Relaxed point defects in AcB6 (Cmmm)

Each is one defect in a periodic cell, named by the atoms that it adds and removes. Nearby atoms may have rearranged, and its site needn't be the most stable one. Unless it was free, the lattice is the bulk crystal's, which may come from another functional.

One interstitial H atom (Ac6B36H), relaxed in r2SCAN with the lattice free:
43
Lattice="0.0007 -0.0074 7.8054 6.6512 5.4123 3.8989 -0.1036 10.9414 7.794" pbc="T T T"
B 0.803 2.003 1.8
B 5.76 7.408 5.744
B 4.621 6.24 5.845
B 4.077 7.724 5.817
B 4.311 4.7 5.928
B 0.426 4.894 5.951
B 0.821 1.968 6.087
B 3.162 3.607 6.119
B 1.532 3.696 6.115
Ac 2.389 6.162 7.829
Ac 4.381 10.328 7.794
B 3.168 3.587 9.429
B 1.527 3.689 9.514
B 3.452 12.821 9.496
B 4.323 4.681 9.692
B 0.438 4.912 9.717
B 2.052 10.12 9.712
B 5.044 12.463 9.719
B 4.606 6.224 9.8
B 4.082 7.71 9.781
B 1.156 8.714 9.826
B 2.809 8.704 9.764
B 6.608 8.75 9.822
B 6.422 11.716 9.778
B 2.044 11.845 9.755
B 5.755 7.387 9.931
H 2.255 11.984 10.993
Ac 2.213 6.303 11.746
Ac 4.634 10.139 11.693
Ac -0.042 10.771 11.735
Ac 6.486 15.986 11.712
B 1.179 8.718 13.496
B 2.821 8.716 13.612
B 5.022 12.457 13.63
B 6.6 8.77 13.658
B 2.065 10.151 13.712
B 6.397 11.705 13.654
B 3.405 12.802 13.828
B 6.316 13.467 13.81
B 4.632 14.037 13.764
B 2.031 11.818 13.859
B 6.374 13.423 17.277
B 4.663 14.044 17.394
